Relaxed structures: P63/mmc Cr2AlC(0001) on F-43m GaP(111)B

7 cells of Cr2AlC(0001) on 4 of GaP(111)B, with [1-540] along [10-1]; the film is strained by +2.9% and +2.9% in the plane and −2.4% along its normal. The learned potential PET-MAD placed the film on the substrate, for up to three pairs of terminations. DFT then relaxed up to 6 Å on each side of the interface, with the rest of the substrate held and the rest of the film rigid, and the same atoms of each slab alone.

The interface (14 Al, 14 C, 28 Cr, 32 Ga and 32 P atoms), relaxed in r2SCAN+rVV10:
120
Lattice="7.6854 0 0 -3.8427 6.6558 0 0 0 50.4" pbc="T T F"
P 3.844 4.443 7.122
Ga 3.846 2.469 8.638
Ga -2.137 5.426 8.644
Ga 2.137 5.429 8.642
P 3.84 0.002 9.108
Ga 0.003 2.227 9.437
P 1.94 3.34 9.731
P 5.75 3.339 9.735
P 3.843 6.647 9.731
Ga 3.841 0.005 11.656
Ga -0.001 0.017 12.068
Ga -1.903 3.321 12.07
Ga 1.908 3.322 12.069
P 1.972 1.081 12.727
P 5.71 1.078 12.727
P 0.001 4.501 12.727
P 3.844 4.438 12.772
Ga 1.921 1.109 15.093
Ga 5.764 1.109 15.093
Ga 0 4.437 15.093
Ga 3.843 4.437 15.093
P 0 2.219 15.877
P 3.843 2.219 15.877
P -1.921 5.546 15.877
P 1.921 5.546 15.877
Ga 0 2.219 18.23
Ga 3.843 2.219 18.23
Ga -1.921 5.546 18.23
Ga 1.921 5.546 18.23
P 0 0 19.015
P 3.843 0 19.015
P -1.921 3.328 19.015
P 1.921 3.328 19.015
Ga 0 0 21.368
Ga 3.843 0 21.368
Ga -1.921 3.328 21.368
Ga 1.921 3.328 21.368
P 1.921 1.109 22.152
P 5.764 1.109 22.152
P 0 4.437 22.152
P 3.843 4.437 22.152
Ga 1.921 1.109 24.505
Ga 5.764 1.109 24.505
Ga 0 4.437 24.505
Ga 3.843 4.437 24.505
P 0 2.219 25.29
P 3.843 2.219 25.29
P -1.921 5.546 25.29
P 1.921 5.546 25.29
Ga -0.003 2.253 27.611
Ga 1.943 5.51 27.619
Ga -1.948 5.566 27.626
Ga 3.841 2.159 27.745
P -0.03 0.058 28.411
P -1.911 3.361 28.393
P 0.021 6.523 28.447
P 1.898 3.316 28.492
Ga -1.6 3.687 30.692
Ga 0.202 5.818 30.712
Ga -0.143 0.254 30.751
Ga 1.565 3.452 30.839
P 5.281 1.393 31.134
P 3.845 4.558 31.071
P 2.25 0.892 31.16
Cr 3.992 0.458 32.823
Cr 4.661 3.147 32.81
Cr -0.285 4.207 32.751
Cr -2.576 6.132 32.813
Cr 6.729 1.303 32.922
Cr 2.455 5.076 32.867
Cr 1.861 2.22 32.966
C -0.915 5.749 33.836
C 5.695 0.023 33.902
C 0.746 0.994 33.945
C 3.502 1.958 33.948
C -1.421 2.924 33.872
C 1.31 3.874 33.889
C 4.065 4.781 33.916
Cr 0.192 2.609 34.911
Cr 2.973 3.537 34.926
Cr -1.969 4.496 34.873
Cr 0.722 5.462 34.879
Cr 3.49 6.372 34.919
Cr 2.412 0.653 34.973
Cr 5.138 1.621 34.954
Al 4.055 0.35 36.998
Al 6.805 1.309 36.995
Al 1.853 2.274 36.997
Al 4.609 3.225 36.991
Al -0.356 4.18 36.987
Al 2.385 5.117 36.998
Al -2.55 6.043 36.997
Cr 2.398 0.677 39.05
Cr 5.143 1.628 39.05
Cr 0.202 2.579 39.05
Cr 2.947 3.53 39.05
Cr -1.994 4.481 39.05
Cr 0.751 5.432 39.05
Cr 3.496 6.382 39.05
C 5.69 0.044 40.103
C 0.75 0.995 40.103
C 3.494 1.946 40.103
C -1.446 2.897 40.103
C 1.299 3.848 40.103
C 4.043 4.798 40.103
C -0.897 5.749 40.103
Cr 4.045 0.361 41.125
Cr 6.789 1.312 41.125
Cr 1.849 2.262 41.125
Cr 4.593 3.213 41.125
Cr -0.347 4.164 41.125
Cr 2.398 5.115 41.125
Cr -2.543 6.066 41.125
Al 2.402 0.68 43.251
Al 5.147 1.631 43.251
Al 0.207 2.582 43.251
Al 2.951 3.533 43.251
Al -1.989 4.484 43.251
Al 0.756 5.434 43.251
Al 3.5 6.385 43.251

The strained slab of P63/mmc Cr2AlC(0001) alone (14 Al, 14 C and 28 Cr atoms), relaxed in r2SCAN+rVV10:
56
Lattice="7.6854 0 0 -3.8427 6.6558 0 0 0 24" pbc="T T F"
Cr 4.06 0.339 6.837
Cr 6.804 1.29 6.837
Cr 1.864 2.241 6.837
Cr 4.609 3.192 6.837
Cr -0.332 4.143 6.837
Cr 2.413 5.094 6.837
Cr -2.527 6.044 6.836
C 5.706 0.022 7.803
C 0.766 0.973 7.802
C 3.51 1.924 7.803
C -1.43 2.875 7.803
C 1.314 3.825 7.803
C 4.06 4.776 7.803
C -0.881 5.727 7.803
Cr 2.411 0.656 8.863
Cr 5.156 1.607 8.863
Cr 0.216 2.557 8.863
Cr 2.96 3.509 8.863
Cr -1.98 4.459 8.863
Cr 0.765 5.41 8.863
Cr 3.51 6.361 8.863
Al 4.06 0.338 10.921
Al 6.805 1.289 10.921
Al 1.864 2.24 10.921
Al 4.609 3.191 10.921
Al -0.332 4.141 10.921
Al 2.413 5.093 10.921
Al -2.528 6.043 10.921
Cr 2.412 0.654 12.975
Cr 5.157 1.605 12.975
Cr 0.216 2.556 12.975
Cr 2.961 3.507 12.975
Cr -1.98 4.458 12.975
Cr 0.765 5.409 12.975
Cr 3.51 6.359 12.975
C 5.705 0.021 14.028
C 0.764 0.972 14.028
C 3.509 1.923 14.028
C -1.432 2.874 14.028
C 1.313 3.825 14.028
C 4.058 4.775 14.028
C -0.883 5.726 14.028
Cr 4.059 0.338 15.05
Cr 6.803 1.288 15.05
Cr 1.863 2.239 15.05
Cr 4.608 3.19 15.05
Cr -0.333 4.141 15.05
Cr 2.412 5.092 15.05
Cr -2.529 6.043 15.05
Al 2.417 0.657 17.176
Al 5.161 1.608 17.176
Al 0.221 2.559 17.176
Al 2.966 3.51 17.176
Al -1.975 4.461 17.176
Al 0.77 5.411 17.176
Al 3.514 6.362 17.176

The interface (14 Al, 14 C, 28 Cr, 32 Ga and 32 P atoms), relaxed in r2SCAN+rVV10:
120
Lattice="7.6854 0 0 -3.8427 6.6558 0 0 0 48" pbc="T T F"
Ga 1.921 1.27 6.578
Ga 0.139 4.359 6.575
Ga 3.709 4.362 6.575
P -0.211 2.099 6.678
P 4.053 2.099 6.677
P -1.918 5.549 6.746
P 1.922 5.79 6.679
Ga -0.006 2.216 9.069
Ga 3.852 2.216 9.069
Ga 1.924 5.557 9.07
Ga -1.919 5.549 9.157
P 3.851 0.005 9.895
P 7.681 0.006 9.895
P 1.923 3.329 9.883
P 5.765 3.322 9.895
Ga 0 0 12.238
Ga 3.843 0 12.238
Ga -1.921 3.328 12.238
Ga 1.921 3.328 12.238
P 1.921 1.109 13.023
P 5.764 1.109 13.023
P 0 4.437 13.023
P 3.843 4.437 13.023
Ga 1.921 1.109 15.376
Ga 5.764 1.109 15.376
Ga 0 4.437 15.376
Ga 3.843 4.437 15.376
P 0 2.219 16.16
P 3.843 2.219 16.16
P -1.921 5.546 16.16
P 1.921 5.546 16.16
Ga 0 2.219 18.514
Ga 3.843 2.219 18.514
Ga -1.921 5.546 18.514
Ga 1.921 5.546 18.514
P 0 0 19.298
P 3.843 0 19.298
P -1.921 3.328 19.298
P 1.921 3.328 19.298
Ga 0 0 21.651
Ga 3.843 0 21.651
Ga -1.921 3.328 21.651
Ga 1.921 3.328 21.651
P 1.921 1.109 22.436
P 5.764 1.109 22.436
P 0 4.437 22.436
P 3.843 4.437 22.436
Ga 3.836 4.437 24.748
Ga 1.843 1.088 24.801
Ga 5.768 1.081 24.789
Ga -0.022 4.386 24.823
P 3.805 2.197 25.445
P -1.945 5.528 25.575
P 1.926 5.511 25.589
P -0.066 2.179 25.708
Ga 3.794 2.597 27.699
Ga 2.335 5.365 27.918
Ga -1.811 5.593 27.94
Ga -0.249 2.267 28.135
P 1.777 3.19 28.918
P 5.547 3.479 28.926
Ga 2.713 0.908 29.227
P 7.573 0.099 29.382
P 0.717 5.917 29.509
Cr 4.19 0.778 31.224
Cr -0.734 1.73 31.184
Cr 2.01 2.733 31.171
Cr 4.857 3.667 31.175
Cr -0.114 4.722 31.235
Cr 2.522 5.716 31.157
Cr -2.487 6.569 31.184
C 3.673 2.449 32.134
C 0.907 1.481 32.19
C -1.248 3.377 32.168
C 1.48 4.333 32.201
C 4.212 5.245 32.175
C -0.753 6.24 32.241
C 5.862 0.527 32.256
Cr 2.558 1.171 33.234
Cr 5.306 2.111 33.219
Cr 0.364 3.057 33.215
Cr 3.12 4.023 33.182
Cr -1.837 4.966 33.225
Cr 7.505 0.202 33.27
Cr 0.915 5.912 33.295
Al 4.208 0.86 35.3
Al -0.733 1.796 35.293
Al 2.015 2.755 35.29
Al 4.749 3.697 35.289
Al -0.194 4.63 35.301
Al 2.575 5.579 35.301
Al -2.364 6.549 35.298
Cr 7.502 0.209 37.348
Cr 2.562 1.16 37.348
Cr 5.307 2.111 37.348
Cr 0.366 3.062 37.348
Cr 3.111 4.012 37.348
Cr -1.83 4.963 37.348
Cr 0.915 5.914 37.348
C 5.854 0.527 38.401
C 0.913 1.478 38.401
C 3.658 2.428 38.401
C -1.282 3.379 38.401
C 1.462 4.33 38.401
C 4.207 5.281 38.401
C -0.733 6.232 38.401
Cr 4.208 0.843 39.423
Cr -0.732 1.794 39.423
Cr 2.012 2.745 39.423
Cr 4.757 3.696 39.423
Cr -0.183 4.646 39.423
Cr 2.561 5.597 39.423
Cr -2.379 6.548 39.423
Al 7.507 0.212 41.549
Al 2.566 1.163 41.549
Al 5.311 2.114 41.549
Al 0.37 3.064 41.549
Al 3.115 4.015 41.549
Al -1.825 4.966 41.549
Al 0.919 5.917 41.549
